Relaxed surfaces of AcHf2N3 (P-3m1)

Miller indices refer to the conventional cell with roughly a = 3.4 Å, c = 8.4 Å. A slab's termination, or an adsorbate's site, needn't be the most stable one. Unless it was free, the lattice is the bulk crystal's, which may come from another functional.

A (0001) slab (4 Ac, 8 Hf and 12 N atoms), relaxed in r2SCAN:
24
Lattice="3.3238 0 0 0 5.757 0 0 0 33.4005" pbc="T T F"
Ac 0 0.198 8.124
N 1.662 4.862 9.828
N 0 1.873 9.973
Hf 0 3.824 10.872
Hf 1.662 1.02 11.006
N 1.662 2.91 12.298
N 0 5.733 12.308
Hf 1.662 4.783 13.637
Hf 0 1.919 13.668
N 1.662 0.964 14.713
N 0 3.839 14.717
Ac 0 -0.001 16.699
Ac 1.662 2.879 16.701
N 0 1.914 18.688
N 1.662 4.797 18.684
Hf 1.662 0.96 19.733
Hf 0 3.852 19.763
N 1.662 2.902 21.092
N 0 5.726 21.103
Hf 0 1.859 22.395
Hf 1.662 4.812 22.528
N 1.662 1.005 23.428
N 0 3.773 23.572
Ac 1.662 2.681 25.276

A (0001) slab (2 Ac, 4 Hf and 6 N atoms), relaxed in r2SCAN with the first 5 atoms held:
12
Lattice="3.3238 0 0 -1.6619 2.8785 0 0 0 31.4098" pbc="T T F"
N 0 0 12.3
Hf 0 1.919 13.656
N 1.662 0.96 14.71
Ac 0 0 16.7
N 0 1.919 18.691
Ac 0 0 8.032
N 0 1.919 9.878
Hf 1.662 0.96 10.967
Hf 1.662 0.96 19.857
N 0 0 21.006
Hf 0 1.919 22.672
N 1.662 0.96 23.348

A (01-13) slab (10 Ac, 20 Hf and 30 N atoms), relaxed in r2SCAN:
60
Lattice="6.6476 0 0 -1.6619 12.3295 0 0 0 26.0728" pbc="T T F"
Ac 4.986 11.559 7.533
N -0.059 10.15 8.697
N 3.382 10.149 8.699
Hf 4.985 8.664 9.038
Hf 1.662 8.893 8.971
N 0.014 7.262 9.131
N 3.308 7.263 9.129
N 0.005 4.241 9.314
N 3.317 4.24 9.313
Hf 1.661 5.64 9.348
Hf 4.987 5.565 9.371
Ac 1.66 2.043 9.641
Ac 4.98 2.011 9.666
N 4.986 12.226 10.498
N 1.662 12.241 10.641
Hf 0.013 10.894 10.738
Hf 3.311 10.889 10.741
N 1.661 9.174 11.059
N 4.986 9.166 11.076
N 1.662 6.085 11.366
N 4.986 6.079 11.386
Hf 0.009 7.541 11.406
Hf 3.314 7.541 11.406
Ac 0 3.984 11.981
Ac 3.322 3.98 11.975
N 1.662 1.912 12.549
N 4.984 1.912 12.542
Hf -0.001 0.518 12.707
Hf 3.323 0.536 12.716
N 0 11.205 13.036
N 3.324 11.205 13.036
Hf 4.986 9.545 13.357
Hf 1.663 9.563 13.366
N 0 8.168 13.524
N 3.325 8.169 13.53
Ac 1.662 6.096 14.092
Ac 4.988 6.101 14.098
Hf 1.652 2.539 14.667
Hf 4.996 2.54 14.666
N 0 3.996 14.707
N 3.324 4.001 14.687
N 0.001 0.906 15.014
N 3.323 0.915 14.997
Hf -0.013 11.516 15.335
Hf 3.337 11.521 15.332
N 4.985 10.169 15.432
N 1.662 10.184 15.575
Ac 0.002 8.037 16.432
Ac 3.33 8.069 16.407
Hf 0.001 4.44 16.725
Hf 3.322 4.516 16.701
N 1.657 5.839 16.759
N 4.992 5.841 16.76
N 1.648 2.818 16.942
N 5.002 2.817 16.944
Hf 3.325 1.416 17.035
Hf -0.001 1.188 17.102
N 0.059 12.26 17.375
N 3.266 12.261 17.374
Ac 1.662 10.851 18.54
